Relaxed surfaces of Y2CoSn6 (Cmmm)

Miller indices refer to the conventional cell with roughly a = 4.3 Å, b = 22.9 Å, c = 4.4 Å. A slab's termination, or an adsorbate's site, needn't be the most stable one. Unless it was free, the lattice is the bulk crystal's, which may come from another functional.

A (010) slab (1 Co, 6 Sn and 2 Y atoms), relaxed in RPBE with the first 5 atoms held:
9
Lattice="4.374 0 0 0 4.4847 0 0 0 24.3397" pbc="T T F"
Sn 2.187 0 6.376
Sn 0 2.242 6.467
Co 2.187 2.242 8.02
Sn 2.187 0 9.524
Sn 0 2.242 9.55
Y 0 0 12.04
Sn 2.187 2.242 12.658
Sn 0 2.242 14.902
Y 2.187 0 15.061

A (010) slab (1 Co, 6 Sn and 2 Y atoms), relaxed in RPBE with the first 4 atoms held:
9
Lattice="4.374 0 0 0 4.4847 0 0 0 24.3397" pbc="T T F"
Y 2.187 0 6.721
Sn 0 2.242 6.88
Sn 2.187 2.242 9.113
Y 0 0 9.763
Sn 0 2.242 12.182
Sn 2.187 0 12.334
Co 2.187 2.242 13.781
Sn 0 2.242 15.252
Sn 2.187 0 15.507

A (010) slab with H added as an adsorbate (2 Co, 1 H, 12 Sn and 4 Y atoms), relaxed in RPBE with the first 10 atoms held:
19
Lattice="4.374 4.4847 0 -4.374 4.4847 0 0 0 24.3397" pbc="T T F"
Sn -2.187 4.485 6.376
Sn 2.187 4.485 6.376
Sn 0 2.242 6.467
Sn 0 6.727 6.467
Co -2.187 2.242 8.02
Co 2.187 2.242 8.02
Sn -2.187 4.485 9.524
Sn 2.187 4.485 9.524
Sn 0 2.242 9.55
Sn 0 6.727 9.55
Y -4.37 4.483 12.042
Y -0.004 4.483 12.042
Sn 2.187 2.246 12.581
Sn 2.187 6.72 12.741
Sn 0.259 2.237 14.84
Sn -0.259 6.722 14.84
Y -2.187 4.175 15.284
Y 2.187 4.782 15.283
H 2.187 6.721 16.43

A (010) slab with H added as an adsorbate (2 Co, 1 H, 12 Sn and 4 Y atoms), relaxed in RPBE with the first 10 atoms held:
19
Lattice="4.374 4.4847 0 -4.374 4.4847 0 0 0 24.3397" pbc="T T F"
Sn -2.187 4.485 6.376
Sn 2.187 4.485 6.376
Sn 0 2.242 6.467
Sn 0 6.727 6.467
Co -2.187 2.242 8.02
Co 2.187 2.242 8.02
Sn -2.187 4.485 9.524
Sn 2.187 4.485 9.524
Sn 0 2.242 9.55
Sn 0 6.727 9.55
Y 0.004 4.485 12.034
Y 4.37 4.485 12.034
Sn -2.187 2.254 12.664
Sn -2.187 6.715 12.664
Sn 0 2.242 14.797
Sn 0 6.727 14.797
Y 2.187 4.485 15.089
Y -2.187 4.485 15.36
H -2.187 4.485 17.361

A (010) slab with OH added as an adsorbate (2 Co, 1 H, 1 O, 12 Sn and 4 Y atoms), relaxed in RPBE with the first 10 atoms held:
20
Lattice="4.374 4.4847 0 -4.374 4.4847 0 0 0 24.3397" pbc="T T F"
Sn -2.187 4.485 6.376
Sn 2.187 4.485 6.376
Sn 0 2.242 6.467
Sn 0 6.727 6.467
Co -2.187 2.242 8.02
Co 2.187 2.242 8.02
Sn -2.187 4.485 9.524
Sn 2.187 4.485 9.524
Sn 0 2.242 9.55
Sn 0 6.727 9.55
Y -4.373 4.485 12.033
Y -0.001 4.485 12.033
Sn -2.187 2.263 12.662
Sn -2.187 6.706 12.662
Sn 0 2.242 14.794
Sn 0 6.727 14.794
Y 2.187 4.485 15.037
Y -2.187 4.485 15.479
O -2.187 4.487 17.498
H -2.187 4.495 18.461

A (010) slab with OH added as an adsorbate (2 Co, 1 H, 1 O, 12 Sn and 4 Y atoms), relaxed in RPBE with the first 10 atoms held:
20
Lattice="4.374 4.4847 0 -4.374 4.4847 0 0 0 24.3397" pbc="T T F"
Sn -2.187 4.485 6.376
Sn 2.187 4.485 6.376
Sn 0 2.242 6.467
Sn 0 6.727 6.467
Co -2.187 2.242 8.02
Co 2.187 2.242 8.02
Sn -2.187 4.485 9.524
Sn 2.187 4.485 9.524
Sn 0 2.242 9.55
Sn 0 6.727 9.55
Y 0 4.475 12.021
Y 0 0.012 12.056
Sn -2.171 6.727 12.689
Sn 2.171 6.727 12.689
Sn 0 2.55 14.753
Sn 0 6.382 14.797
Y -2.61 4.459 15.348
Y 2.61 4.459 15.348
O 0 0.018 16.883
H 0 0.858 17.376

A (010) slab (2 Co, 12 Sn and 4 Y atoms), relaxed in RPBE with the first 10 atoms held:
18
Lattice="4.374 4.4847 0 -4.374 4.4847 0 0 0 24.3397" pbc="T T F"
Sn -2.187 4.485 6.376
Sn 2.187 4.485 6.376
Sn 0 2.242 6.467
Sn 0 6.727 6.467
Co -2.187 2.242 8.02
Co 2.187 2.242 8.02
Sn -2.187 4.485 9.524
Sn 2.187 4.485 9.524
Sn 0 2.242 9.55
Sn 0 6.727 9.55
Y 0.002 4.485 12.026
Y 4.372 4.485 12.026
Sn -2.187 2.246 12.626
Sn -2.187 6.723 12.625
Sn 0 2.242 14.862
Sn 0 6.727 14.862
Y -2.187 4.485 15.021
Y 2.187 4.485 15.029
